Relaxed structures from a DFT study of one CH4 molecule in phosphosilicate glass with one P to eight Si (modelled as Si32P4O74)

They can include metastable forms, forms that only their symmetry keeps from distorting, and reference structures, such as a clean host or a free molecule. Many lattices were held, and may come from another functional. Learned potentials proposed many of the starting structures, and made any amorphous part.

A cell of the film with one added CH4 (1 C, 4 H, 74 O, 4 P and 32 Si atoms), relaxed in r2SCAN+rVV10:
115
Lattice="12.1253 0.0608 -0.2685 0.059 11.2453 0.1404 -0.2671 0.1407 11.6367" pbc="T T T"
O 11.156 3.572 0.071
O 2.438 4.005 0.05
Si 11.034 7.199 0.074
O 3.087 10.439 0.147
Si 6.484 8.001 0.311
O 5.064 8.77 0.308
Si 9.099 9.668 0.327
O 5.462 0.072 0.639
O 7.138 2.07 0.556
O 7.662 9.031 0.716
Si 3.509 3.092 0.825
Si 4.451 10.122 0.933
O 0.929 0.131 1.288
O 6.333 6.765 1.333
O 11.035 6.737 1.633
O 9.683 10.408 1.618
O 2.762 1.96 1.691
O 4.335 4.048 1.828
Si 7.613 2.343 2.095
O 8.494 3.705 2.277
Si 1.562 1.14 2.387
O 4.202 9.916 2.505
O 1.696 6.484 2.576
O 8.534 1.181 2.707
O 0.393 2.096 2.939
Si 6.003 6.738 2.92
O 6.247 2.583 2.966
Si 5.235 3.837 3.141
P 10.572 6.948 3.101
Si 9.201 10.933 3.065
O 4.591 7.448 3.339
O 6.051 5.209 3.405
O 9.498 5.865 3.359
O 10.146 8.285 3.459
O 2.216 0.359 3.623
Si 9.237 4.265 3.595
O 7.186 7.559 3.638
O 7.959 10.118 3.67
O 10.684 3.614 3.825
P 1.181 5.935 3.809
Si 4.35 8.992 3.82
O 1.099 4.391 3.918
O 11.833 6.463 3.947
Si 0.092 3.108 4.137
O 10.465 10.934 4.061
O 4.27 3.599 4.417
Si 7.219 8.952 4.46
O 3.034 9.266 4.721
O 5.668 9.411 4.68
O 8.34 4.04 4.916
O 2.018 6.392 5.071
Si 2.242 10.65 5.053
O 0.713 10.335 5.434
Si 11.256 10.612 5.425
O 0.436 2.442 5.561
O 7.96 8.643 5.846
Si 4.495 3.86 5.993
O 2.943 0.172 6.114
O 10.92 0.68 6.193
O 6.043 4.195 6.273
Si 7.638 4.468 6.314
O 10.784 9.333 6.299
O 3.635 5.174 6.483
P 2.187 5.769 6.529
Si 11.759 1.989 6.602
O 7.978 6.028 6.557
O 3.921 2.583 6.76
O 1.108 4.873 6.913
Si 7.977 7.567 7.04
Si 3.788 1.029 7.171
O 10.733 3.094 7.171
O 5.266 0.438 7.379
O 2.346 7.057 7.392
O 8.201 3.553 7.529
Si 10.457 9.019 7.849
O 6.63 7.808 7.87
O 9.284 7.906 7.927
O 0.635 1.477 8.036
Si 9.555 3.093 8.272
O 7.672 11.217 8.394
O 3.084 0.971 8.632
O 10.112 10.393 8.614
O 11.709 8.417 8.669
H 6.082 5.292 8.852
Si 6.133 11.284 8.855
O 9.438 1.673 9.03
Si 2.802 7.216 8.974
O 4.345 7.554 8.971
Si 1.774 1.773 9.123
O 2.056 3.351 9.201
H 5.168 3.799 9.195
Si 5.783 8.22 9.151
O 5.647 9.821 9.341
Si 9.027 11.373 9.256
O 9.898 4.219 9.395
C 5.794 4.582 9.628
O 2.494 5.84 9.723
O 2.02 8.408 9.701
O 5.927 1.127 9.914
H 6.695 4.139 10.059
Si 1.692 4.545 10.208
O 0.089 4.867 10.169
Si 0.514 8.642 10.221
H 5.242 5.106 10.409
O 6.506 7.598 10.459
O 1.339 1.286 10.592
P 10.826 4.625 10.576
O 0.396 10.138 10.808
O 8.722 10.899 10.775
O 10.233 6.048 10.882
Si 5.584 1.537 11.442
O 4.296 2.529 11.445
O 0.116 7.632 11.435
O 9.79 8.588 11.478
Si 1.333 11.178 11.61

A cell of the film with one added CH4 (1 C, 4 H, 74 O, 4 P and 32 Si atoms), relaxed in r2SCAN+rVV10:
115
Lattice="12.1253 0.0608 -0.2685 0.059 11.2453 0.1404 -0.2671 0.1407 11.6367" pbc="T T T"
O 11.225 3.584 0.105
O 2.486 4.012 0.083
Si 11.085 7.205 0.108
O 3.137 10.447 0.185
Si 6.526 8.001 0.341
O 5.109 8.775 0.341
Si 9.144 9.668 0.358
O 7.187 2.078 0.586
O 5.514 0.077 0.669
O 7.71 9.025 0.744
Si 3.558 3.1 0.858
Si 4.503 10.128 0.968
O 0.977 0.138 1.321
O 6.371 6.763 1.362
O 9.724 10.412 1.648
O 2.812 1.967 1.723
O 11.082 6.741 1.667
O 4.382 4.056 1.862
Si 7.66 2.348 2.125
O 8.539 3.711 2.309
Si 1.613 1.146 2.42
O 4.261 9.922 2.541
O 1.74 6.503 2.612
O 8.582 1.187 2.738
Si 6.048 6.74 2.95
O 0.443 2.1 2.973
O 6.293 2.587 2.997
P 10.615 6.953 3.134
Si 9.245 10.938 3.096
Si 5.282 3.841 3.175
O 6.1 5.212 3.44
O 9.545 5.867 3.392
O 4.638 7.45 3.373
O 10.184 8.29 3.488
Si 9.283 4.268 3.628
O 2.271 0.364 3.654
O 7.234 7.565 3.659
O 8.001 10.125 3.702
P 1.224 5.946 3.841
O 10.73 3.616 3.855
O 1.141 4.401 3.94
Si 4.401 8.995 3.855
O 11.876 6.474 3.983
O 10.508 10.938 4.092
Si 0.139 3.116 4.167
O 4.319 3.603 4.452
Si 7.269 8.953 4.49
O 5.718 9.407 4.719
O 3.085 9.271 4.755
O 8.388 4.041 4.95
O 2.062 6.395 5.106
Si 2.291 10.654 5.083
O 0.76 10.339 5.455
Si 11.305 10.618 5.453
O 0.486 2.453 5.592
O 8.017 8.638 5.871
Si 4.544 3.863 6.028
O 2.985 0.176 6.15
O 10.976 0.687 6.222
O 6.093 4.196 6.31
Si 7.688 4.469 6.349
O 10.837 9.339 6.33
O 3.682 5.177 6.516
Si 11.813 1.996 6.633
P 2.232 5.769 6.562
O 8.028 6.028 6.591
O 3.969 2.585 6.794
O 1.157 4.869 6.944
Si 8.033 7.569 7.07
Si 3.835 1.03 7.205
O 10.785 3.097 7.206
O 5.313 0.437 7.41
O 2.384 7.057 7.425
O 8.254 3.555 7.564
O 6.69 7.82 7.903
Si 10.511 9.023 7.88
O 9.342 7.905 7.954
O 0.691 1.484 8.065
Si 9.608 3.095 8.308
O 7.722 11.229 8.422
O 10.16 10.396 8.645
O 3.136 0.974 8.668
O 11.764 8.424 8.701
H 6.059 5.305 8.863
Si 6.184 11.292 8.886
Si 2.853 7.221 9.002
O 4.393 7.571 8.976
O 9.492 1.675 9.065
Si 1.826 1.778 9.156
O 2.111 3.355 9.234
H 5.072 3.862 9.224
Si 5.833 8.227 9.178
Si 9.076 11.377 9.287
O 9.953 4.22 9.431
O 5.705 9.828 9.379
C 5.793 4.575 9.628
O 2.073 8.41 9.738
O 2.558 5.844 9.755
O 5.975 1.136 9.943
H 6.696 4.047 9.942
Si 1.747 4.552 10.238
O 0.145 4.879 10.193
Si 0.566 8.647 10.256
H 5.361 5.093 10.485
O 6.541 7.595 10.489
O 1.387 1.291 10.624
P 10.885 4.632 10.607
O 0.448 10.143 10.841
O 8.766 10.898 10.804
O 10.287 6.054 10.912
Si 5.633 1.543 11.472
O 4.345 2.535 11.478
O 0.167 7.638 11.47
O 9.842 8.593 11.51
Si 1.383 11.184 11.643

A cell of the film with one added CH4 (1 C, 4 H, 74 O, 4 P and 32 Si atoms), relaxed in r2SCAN+rVV10:
115
Lattice="12.1253 0.0608 -0.2685 0.059 11.2453 0.1404 -0.2671 0.1407 11.6367" pbc="T T T"
Si 11.056 7.218 0.041
O 11.195 3.53 0.116
O 2.432 4.026 0.051
O 3.106 10.451 0.142
Si 6.488 7.992 0.336
Si 9.145 9.652 0.282
O 5.077 8.772 0.381
O 7.121 2.11 0.498
O 7.688 9.036 0.621
O 5.452 0.102 0.674
Si 3.492 3.102 0.825
Si 4.453 10.136 0.96
O 0.933 0.109 1.294
O 6.395 6.8 1.412
O 11.084 6.937 1.638
O 9.76 10.275 1.62
O 2.731 1.966 1.671
O 4.312 4.037 1.851
Si 7.618 2.324 2.037
O 8.509 3.667 2.273
Si 1.551 1.134 2.388
O 8.526 1.107 2.548
O 1.711 6.442 2.537
O 4.167 9.935 2.525
O 6.258 2.57 2.92
O 0.365 2.058 2.958
Si 6.01 6.739 2.982
Si 9.202 10.882 3.008
Si 5.239 3.813 3.142
P 10.591 6.978 3.106
O 9.536 5.853 3.215
O 6.03 5.194 3.418
O 4.595 7.465 3.366
O 2.238 0.374 3.619
Si 9.243 4.283 3.567
O 10.134 8.257 3.608
O 7.946 10.059 3.576
O 10.672 3.607 3.847
P 1.191 5.9 3.771
O 7.176 7.514 3.777
Si 4.341 9.012 3.836
O 1.099 4.357 3.881
O 11.85 6.436 3.917
O 10.426 10.952 4.047
Si 0.08 3.093 4.143
O 4.31 3.54 4.439
Si 7.214 8.972 4.479
O 3.031 9.282 4.748
O 5.666 9.453 4.672
H 6.775 1.035 4.839
O 8.341 4.158 4.897
O 2.036 6.35 5.032
Si 2.235 10.671 5.052
H 8.451 1.557 5.17
O 0.695 10.367 5.398
Si 11.239 10.64 5.4
C 7.557 1.1 5.596
O 0.433 2.457 5.579
O 7.944 8.78 5.893
Si 4.527 3.846 6.009
O 2.916 0.208 6.115
H 7.855 11.349 6.105
O 10.907 0.707 6.168
O 6.048 4.295 6.285
Si 7.641 4.591 6.295
O 10.78 9.369 6.286
H 7.204 1.695 6.436
O 3.594 5.114 6.486
P 2.16 5.737 6.499
O 7.968 6.153 6.507
Si 11.738 2.006 6.611
O 4.049 2.547 6.806
O 1.058 4.867 6.874
Si 7.982 7.667 7.056
Si 3.794 1.001 7.194
O 10.706 3.106 7.182
O 5.218 0.297 7.43
O 2.318 7.031 7.353
O 8.21 3.729 7.543
Si 10.472 9.073 7.84
O 6.659 7.877 7.926
O 9.3 7.962 7.937
O 0.595 1.482 8.057
Si 9.517 3.138 8.27
O 7.612 11.031 8.515
O 3.055 0.972 8.636
O 11.741 8.47 8.627
O 10.124 10.452 8.601
O 9.281 1.694 8.945
Si 2.789 7.191 8.928
O 4.347 7.452 8.893
Si 6.066 11.181 8.926
Si 1.749 1.773 9.129
O 2.036 3.35 9.198
Si 5.744 8.164 9.189
Si 8.997 11.374 9.263
O 9.894 4.181 9.46
O 5.534 9.75 9.457
O 2.455 5.838 9.701
O 2.052 8.413 9.658
O 5.874 1.092 9.917
Si 1.674 4.543 10.208
O 0.072 4.851 10.187
Si 0.546 8.651 10.185
O 6.416 7.5 10.502
O 1.327 1.292 10.605
P 10.833 4.589 10.628
O 0.426 10.13 10.804
O 8.813 10.973 10.82
O 10.241 6.005 10.969
Si 5.557 1.548 11.437
O 4.28 2.556 11.43
O 0.134 7.611 11.369
O 9.801 8.58 11.351
Si 1.345 11.177 11.614

A cell of the film with one added CH4 (1 C, 4 H, 74 O, 4 P and 32 Si atoms), relaxed in r2SCAN+rVV10:
115
Lattice="12.1253 0.0608 -0.2685 0.059 11.2453 0.1404 -0.2671 0.1407 11.6367" pbc="T T T"
Si 11.007 7.179 0.059
O 3.104 10.441 0.105
O 10.957 3.538 0.174
Si 9.084 9.646 0.339
Si 6.487 7.971 0.362
O 5.07 8.747 0.395
O 7.139 2.072 0.537
O 5.463 0.066 0.656
Si 3.513 3.074 0.796
O 7.661 9.008 0.753
Si 4.44 10.122 0.95
O 0.97 0.126 1.345
O 6.392 6.721 1.366
O 11.081 6.751 1.623
O 9.675 10.403 1.613
O 2.787 1.953 1.698
O 4.318 4.059 1.786
Si 7.603 2.35 2.08
O 8.501 3.698 2.294
Si 1.591 1.16 2.434
O 4.092 9.986 2.506
O 1.788 6.211 2.55
O 8.49 1.165 2.699
O 6.231 2.606 2.933
Si 5.966 6.747 2.931
O 0.439 2.14 3.004
Si 5.2 3.842 3.114
P 10.63 6.949 3.094
Si 9.159 10.919 3.051
O 4.557 7.525 3.154
O 5.969 5.222 3.434
O 9.58 5.844 3.361
O 10.177 8.272 3.468
Si 9.243 4.261 3.611
O 2.219 0.421 3.706
O 7.128 7.542 3.711
O 7.939 10.081 3.659
P 1.249 5.878 3.85
Si 4.291 9.006 3.787
O 10.67 3.571 3.89
O 11.925 6.512 3.903
O 10.427 10.924 4.034
Si 0.085 3.086 4.244
O 1.101 4.375 4.19
O 4.232 3.556 4.378
Si 7.144 8.967 4.475
O 5.608 9.481 4.61
O 2.948 9.253 4.669
O 8.306 4.091 4.916
O 2.035 6.47 5.078
Si 2.187 10.629 5.068
O 0.646 10.326 5.414
Si 11.188 10.579 5.402
O 0.385 2.434 5.692
O 4.416 7.117 5.802
O 7.848 8.704 5.892
Si 4.448 3.779 5.961
O 10.805 0.645 6.162
H 10.669 5.546 6.177
P 3.181 6.44 6.167
O 5.974 4.203 6.267
Si 7.568 4.513 6.3
O 10.724 9.31 6.29
O 2.915 11.315 6.334
O 3.385 4.927 6.496
H 11.849 6.845 6.48
O 7.899 6.07 6.552
Si 11.666 1.889 6.672
O 3.946 2.465 6.703
C 11.518 5.855 6.79
H 0.208 5.078 6.931
Si 7.886 7.603 7.062
Si 3.738 0.951 7.195
O 10.683 3.005 7.294
O 5.19 0.313 7.419
O 2.405 7.036 7.378
O 8.142 3.6 7.515
H 11.216 5.873 7.835
Si 10.393 9.036 7.849
O 6.566 7.805 7.934
O 9.209 7.937 7.94
O 0.532 1.285 8.08
Si 9.433 3.071 8.313
O 7.578 11.026 8.425
O 10.072 10.429 8.598
O 3.032 1 8.655
O 11.657 8.463 8.673
Si 6.046 11.168 8.898
O 9.216 1.649 9.032
Si 2.754 7.155 8.987
Si 1.671 1.716 9.127
O 1.806 3.325 9.106
O 4.318 7.366 9.12
Si 5.715 8.144 9.224
Si 8.924 11.322 9.259
O 5.49 9.741 9.42
O 9.768 4.169 9.465
O 2.282 5.8 9.677
O 1.983 8.388 9.662
O 5.909 1.066 9.915
Si 1.557 4.482 10.2
Si 0.487 8.636 10.215
O -0.044 4.768 10.28
O 6.5 7.563 10.511
O 1.295 1.274 10.626
P 10.677 4.571 10.663
O 8.678 10.868 10.788
O 10.134 6.023 10.923
O 0.394 10.104 10.873
Si 5.587 1.516 11.438
O 4.309 2.525 11.414
O 0.082 7.572 11.381
O 9.784 8.582 11.473
O 2.151 4.065 11.625
Si 1.337 11.162 11.649

A cell of the film with one added CH4 (1 C, 4 H, 74 O, 4 P and 32 Si atoms), relaxed in r2SCAN+rVV10:
115
Lattice="12.1253 0.0608 -0.2685 0.059 11.2453 0.1404 -0.2671 0.1407 11.6367" pbc="T T T"
Si 11.01 7.238 0.012
O 5.086 8.839 0.242
Si 6.52 8.097 0.327
Si 9.142 9.711 0.261
O 3.065 10.477 0.299
O 7.24 2.014 0.513
O 5.462 0.109 0.713
Si 3.621 3.103 0.717
O 7.67 9.178 0.672
H 0.725 5.277 0.842
H 0.451 3.497 0.906
Si 4.475 10.137 0.984
O 0.887 0.333 1.292
O 6.39 6.927 1.416
C 0.606 4.404 1.472
O 2.831 2.025 1.626
O 11.07 7.03 1.624
O 9.778 10.322 1.595
O 4.411 4.063 1.75
H 11.85 4.596 1.832
H 1.515 4.338 2.05
Si 7.706 2.293 2.051
O 8.642 3.611 2.249
Si 1.654 1.238 2.403
O 4.314 9.835 2.544
O 8.588 1.102 2.66
O 1.752 6.63 2.743
O 6.327 2.586 2.895
Si 6.071 6.762 2.991
Si 9.267 10.863 3.031
O 0.607 2.209 3.143
Si 5.312 3.84 3.067
P 10.544 7.018 3.08
O 9.562 5.829 3.153
O 6.145 5.198 3.321
O 2.343 0.32 3.517
O 4.652 7.415 3.477
Si 9.329 4.258 3.553
O 10.009 8.267 3.577
O 8.016 10.087 3.676
O 7.244 7.518 3.793
O 10.786 3.665 3.922
O 11.787 6.543 3.948
Si 4.423 8.979 3.9
P 1.181 6.1 3.96
O 10.56 10.889 3.985
O 1.185 4.565 4.243
Si 0.219 3.227 4.316
O 4.347 3.633 4.355
Si 7.288 8.96 4.532
O 5.739 9.428 4.742
O 8.359 4.123 4.831
O 3.113 9.312 4.787
Si 2.333 10.72 5.022
O 1.908 6.682 5.225
O 0.798 10.446 5.421
Si 11.326 10.657 5.374
O 0.552 2.542 5.733
Si 4.527 3.989 5.923
O 3.031 0.34 6.014
O 7.991 8.732 5.954
O 10.912 0.753 6.068
O 6.045 4.48 6.185
Si 7.662 4.586 6.219
O 10.863 9.399 6.281
O 3.561 5.241 6.371
O 8.183 6.088 6.518
Si 11.749 1.993 6.642
P 2.189 5.957 6.609
O 4.086 2.695 6.755
Si 3.868 1.137 7.124
O 10.711 3.111 7.145
O 1.084 5.144 7.088
Si 8.076 7.596 7.09
O 5.306 0.469 7.374
O 8.12 3.559 7.387
O 2.534 7.218 7.452
Si 10.535 9.134 7.841
O 6.704 7.638 7.927
O 9.366 8.014 7.978
O 0.525 1.364 8.114
Si 9.472 3.178 8.17
O 7.712 11.15 8.385
O 3.084 1.045 8.539
O 11.828 8.57 8.627
O 10.196 10.533 8.575
Si 6.164 11.212 8.818
O 9.341 1.786 8.977
O 1.943 3.361 9.04
Si 8.998 0.208 9.086
Si 1.75 1.766 9.075
O 9.787 4.473 9.126
Si 2.847 7.266 9.068
O 4.424 7.392 9.171
Si 5.849 8.123 9.183
O 5.653 9.729 9.212
O 2.288 5.907 9.678
O 2.113 8.497 9.794
O 5.972 0.991 9.929
Si 1.619 4.522 10.098
O -0.007 4.705 10.202
Si 0.572 8.722 10.233
P 10.636 4.58 10.433
O 6.609 7.618 10.519
O 1.443 1.314 10.586
O 8.82 10.997 10.763
O 0.418 10.185 10.895
O 10.218 6.001 10.964
O 10.385 3.47 11.336
O 9.738 8.59 11.327
Si 5.666 1.49 11.435
O 4.429 2.537 11.37
O 0.09 7.64 11.35
O 2.353 4.118 11.468
Si 1.344 11.258 11.668

A cell of the film with one added CH4 (1 C, 4 H, 74 O, 4 P and 32 Si atoms), relaxed in r2SCAN+rVV10:
115
Lattice="12.1253 0.0608 -0.2685 0.059 11.2453 0.1404 -0.2671 0.1407 11.6367" pbc="T T T"
O 11.086 3.439 0.068
Si 10.915 7.122 0.124
O 2.985 10.391 0.236
O 5.078 8.897 0.259
Si 9.071 9.629 0.336
H 2.291 6.191 0.435
Si 6.423 8.027 0.365
O 7.092 1.991 0.537
C 3.221 6.68 0.685
O 7.624 9.037 0.727
O 5.301 0.14 0.819
Si 3.431 2.992 0.79
H 3.014 7.737 0.823
Si 4.365 10.12 1.012
O 0.778 0.085 1.299
O 6.236 6.873 1.465
O 2.688 1.825 1.617
H 3.56 6.261 1.622
O 10.879 6.749 1.707
O 9.667 10.305 1.654
O 4.204 3.919 1.863
Si 7.549 2.242 2.083
O 8.434 3.596 2.268
Si 1.47 1.084 2.374
O 4.12 9.769 2.554
O 8.456 1.069 2.697
O 1.406 6.574 2.673
O 0.364 2.1 2.946
O 6.18 2.502 2.943
Si 5.919 6.703 3.039
Si 5.161 3.744 3.143
Si 9.142 10.833 3.086
P 10.383 6.889 3.172
O 5.963 5.132 3.369
O 9.324 5.779 3.351
O 4.51 7.367 3.546
O 2.12 0.284 3.598
Si 9.136 4.173 3.597
O 9.938 8.205 3.577
O 7.902 10.032 3.722
O 10.602 3.564 3.836
O 7.094 7.471 3.825
P 0.977 5.943 3.896
Si 4.27 8.94 3.926
O 0.993 4.393 3.965
O 11.61 6.373 4.053
O 10.424 10.848 4.058
Si 0.017 3.079 4.159
O 4.255 3.504 4.462
Si 7.142 8.912 4.562
O 5.597 9.412 4.74
O 2.959 9.259 4.818
O 8.231 3.924 4.91
O 1.841 6.416 5.124
Si 2.174 10.661 5.088
O 0.652 10.382 5.526
Si 11.176 10.586 5.454
O 0.348 2.395 5.579
Si 4.45 3.854 6.025
O 7.833 8.65 5.987
O 2.916 0.252 6.072
O 10.742 0.673 6.162
O 5.98 4.27 6.321
Si 7.593 4.438 6.311
O 10.733 9.296 6.326
O 3.532 5.158 6.425
O 8.05 5.979 6.487
Si 11.655 1.922 6.605
P 2.089 5.752 6.55
O 3.933 2.596 6.864
O 1.026 4.845 6.95
Si 7.948 7.478 7.086
Si 3.75 1.026 7.2
O 10.694 3.061 7.222
O 5.205 0.382 7.421
O 2.286 7.036 7.41
O 8.137 3.52 7.534
Si 10.415 8.969 7.877
O 0.519 1.278 7.995
O 6.612 7.51 7.968
O 9.248 7.851 7.967
Si 9.484 3.056 8.289
O 7.617 11.14 8.438
O 2.994 0.904 8.629
O 10.073 10.347 8.639
O 11.672 8.353 8.678
Si 6.068 11.15 8.872
O 9.367 1.628 9.026
Si 2.735 7.093 8.999
O 4.29 7.382 9.023
Si 1.631 1.626 9.097
O 1.814 3.214 9.146
Si 5.737 8.039 9.19
O 5.614 9.648 9.242
Si 8.981 11.326 9.275
O 9.798 4.177 9.424
O 2.4 5.655 9.599
O 1.957 8.254 9.78
O 5.82 0.914 9.991
Si 1.56 4.419 10.163
O -0.02 4.84 10.213
Si 0.443 8.518 10.265
O 1.215 1.15 10.57
P 10.728 4.542 10.618
O 6.418 7.5 10.557
O 8.719 10.884 10.81
O 0.323 10.001 10.873
O 10.108 5.936 10.995
O 4.266 2.526 11.393
Si 5.504 1.471 11.475
H 3.707 6.67 11.549
O -0.007 7.508 11.459
O 9.704 8.52 11.455
O 2.074 3.999 11.628
Si 1.222 11.086 11.649

A cell of the film with one added CH4 (1 C, 4 H, 74 O, 4 P and 32 Si atoms), relaxed in r2SCAN+rVV10:
115
Lattice="12.0731 -0.0934 -0.0073 -0.094 11.4388 0.0469 -0.0072 0.0464 11.8446" pbc="T T T"
O 0.376 0.66 0.107
O 3.021 1.062 0.093
Si 4.088 5.945 0.168
O 5.565 1.657 0.291
O 1.316 3.088 0.339
O 9.925 11.024 0.348
Si 8.559 10.181 0.403
Si 7.138 1.405 0.452
O 7.593 4.829 0.454
O 7.323 11.226 0.542
Si 1.594 1.524 0.656
Si 1.439 4.628 0.74
O 4.019 9.872 0.734
O 9.981 2.74 0.784
P 6.95 6.093 0.772
O 3 5.017 0.908
O 5.421 6.01 1.12
O 8.6 9.234 1.72
O 7.636 2.163 1.808
O 7.589 6.803 2.027
O 6.046 8.843 2.036
O 1.573 1.266 2.243
Si 9.148 2.628 2.18
O 0.691 4.83 2.185
Si 4.651 9.611 2.174
O 0.723 7.398 2.365
Si 7.499 8.371 2.519
O 4.885 11.036 2.935
O 9.371 4.01 3.014
P 0.551 6.13 3.055
O 3.673 8.689 3.097
O 9.662 1.459 3.164
Si 1.113 0.355 3.469
O 1.798 10.4 3.578
O 11.533 11.302 3.577
O 11.217 5.845 3.718
O 7.698 8.535 4.116
Si 10.264 0.401 4.201
Si 10.295 4.583 4.207
O 1.617 5.857 4.189
Si 2.799 9.378 4.284
Si 5.035 11.154 4.546
O 9.142 10.648 4.568
O 1.525 1.289 4.719
O 11.32 3.463 4.792
O 4.799 1.26 4.931
O 6.527 10.763 4.977
Si 7.86 9.842 5.095
O 2.011 8.288 5.18
O 3.88 10.209 5.199
O 3.994 6.638 5.341
O 9.361 5.074 5.441
Si 2.362 6.716 5.353
O 10.607 1.094 5.631
Si 11.194 2.517 6.116
O 5.088 3.36 6.15
Si 1.687 1.41 6.29
H 10.211 7.563 6.282
H 11.26 9.01 6.267
P 4.674 1.873 6.367
O 6.086 5.691 6.614
Si 4.98 6.86 6.624
O 3.147 1.997 6.656
O 1.841 6.068 6.746
O 5.785 8.24 6.694
O 8.01 9.447 6.667
O 7.628 3.606 6.83
C 10.942 8.143 6.848
O 0.551 2.398 6.852
Si 9.059 4.354 6.868
O 1.453 11.318 6.92
Si 6.154 4.163 7.109
H 11.812 7.522 7.07
O 10.195 3.236 7.152
O 5.431 1.189 7.407
Si 6.848 8.958 7.696
H 10.486 8.483 7.781
O 4.032 6.825 7.944
O 9.058 5.416 8.074
Si 2.663 5.976 8.145
O 3.479 10.546 8.062
P 1.991 10.924 8.336
O 6.091 10.166 8.447
O 3.114 4.469 8.53
O 5.73 4.063 8.658
O 1.254 9.578 8.66
O 7.413 7.979 8.866
Si 4.694 10.461 9.176
O 1.904 0.537 9.293
O 11.374 5.606 9.303
O 1.803 6.594 9.339
Si 4.368 4.148 9.529
Si 9.782 5.42 9.522
O 4.829 0.282 10.103
O 4.275 9.173 10.082
Si 0.427 6.459 10.168
Si 0.595 9.414 10.181
O 11.492 10.414 10.236
O 4.055 2.786 10.273
O 9.576 4.014 10.266
O 9.21 6.716 10.316
O 10.502 1.511 10.385
Si 8.023 7.809 10.358
O 11.995 7.878 10.397
O 4.512 5.362 10.593
O 8.434 9.265 10.932
O 7.994 2.042 11.05
Si 11.137 0.212 11.13
Si 4.343 1.443 11.102
Si 9.509 2.625 11.063
O 1.851 9.511 11.199
O 6.933 7.213 11.449
Si 3.374 9.003 11.412
O 0.702 5.63 11.518
O 3.444 7.452 11.839

A cell of the film with one added CH4 (1 C, 4 H, 74 O, 4 P and 32 Si atoms), relaxed in r2SCAN+rVV10:
115
Lattice="12.0731 -0.0934 -0.0073 -0.094 11.4388 0.0469 -0.0072 0.0464 11.8446" pbc="T T T"
O 3.043 1.065 0.094
O 0.404 0.608 0.201
Si 4.083 5.934 0.164
O 5.581 1.69 0.258
O 1.308 3.069 0.344
O 7.59 4.831 0.445
Si 8.544 10.197 0.406
O 9.912 11.039 0.369
Si 7.146 1.431 0.462
O 7.314 11.248 0.552
Si 1.623 1.515 0.685
Si 1.429 4.615 0.73
O 4.038 9.865 0.732
P 6.943 6.091 0.774
O 9.983 2.782 0.87
O 2.99 5.007 0.898
O 5.415 5.998 1.121
O 8.583 9.238 1.713
O 7.61 2.185 1.832
O 7.587 6.796 2.029
O 6.032 8.817 2.066
Si 9.112 2.653 2.239
O 0.676 4.832 2.171
Si 4.645 9.601 2.183
O 1.646 1.288 2.277
O 0.724 7.399 2.34
Si 7.499 8.363 2.521
P 0.538 6.136 3.034
O 4.897 11.019 2.952
O 9.311 4.035 3.08
O 3.636 8.698 3.088
O 9.601 1.478 3.228
O 11.627 -0.062 3.516
Si 1.124 0.393 3.493
O 1.783 10.425 3.634
O 11.195 5.869 3.686
O 7.728 8.536 4.11
Si 10.268 0.43 4.234
Si 10.278 4.626 4.229
O 1.589 5.861 4.181
Si 2.787 9.38 4.297
O 9.178 10.652 4.623
Si 5.051 11.126 4.564
O 1.522 1.33 4.745
O 11.317 3.508 4.796
O 4.799 1.227 4.95
O 6.548 10.747 4.997
Si 7.887 9.827 5.108
O 1.993 8.286 5.184
O 3.897 10.174 5.211
O 3.972 6.627 5.324
Si 2.339 6.712 5.346
O 9.382 5.146 5.479
O 10.64 1.135 5.651
Si 11.213 2.568 6.126
O 5.113 3.334 6.139
Si 1.688 1.445 6.315
P 4.684 1.857 6.378
O 6.07 5.679 6.587
Si 4.965 6.846 6.601
O 3.161 2.001 6.677
O 1.819 6.068 6.742
O 5.78 8.218 6.671
O 8.024 9.375 6.665
O 7.647 3.625 6.821
O 0.571 2.458 6.867
Si 9.066 4.396 6.889
O 1.431 11.356 6.946
Si 6.162 4.16 7.096
O 10.225 3.301 7.163
H 7.98 0.603 7.399
O 5.436 1.177 7.425
Si 6.838 8.925 7.685
O 4.022 6.82 7.926
H 9.463 11.35 7.949
O 9.025 5.421 8.124
Si 2.651 5.977 8.136
O 3.451 10.554 8.073
C 8.722 0.549 8.197
H 9.092 1.548 8.408
O 6.059 10.136 8.41
P 1.969 10.944 8.357
O 3.106 4.472 8.521
O 5.727 4.066 8.643
O 1.22 9.601 8.67
O 7.39 7.966 8.878
H 8.238 0.149 9.089
Si 4.683 10.449 9.167
O 1.896 0.548 9.326
O 11.363 5.651 9.286
O 1.803 6.603 9.336
Si 4.363 4.144 9.514
Si 9.78 5.443 9.556
O 4.84 0.266 10.102
O 4.274 9.161 10.076
O 4.049 2.771 10.236
Si 0.428 6.469 10.166
Si 0.595 9.429 10.206
O 9.624 4.046 10.329
O 9.208 6.741 10.345
O 11.496 10.432 10.282
Si 8.008 7.821 10.37
O -0.068 7.982 10.428
O 10.591 1.572 10.494
O 4.509 5.348 10.59
O 8.407 9.286 10.933
Si 4.353 1.443 11.084
O 8.046 2.066 11.092
Si 9.554 2.663 11.139
Si 11.162 0.224 11.196
O 1.865 9.518 11.204
Si 3.383 8.997 11.414
O 0.695 5.607 11.498
O 6.919 7.221 11.46
O 3.445 7.444 11.838
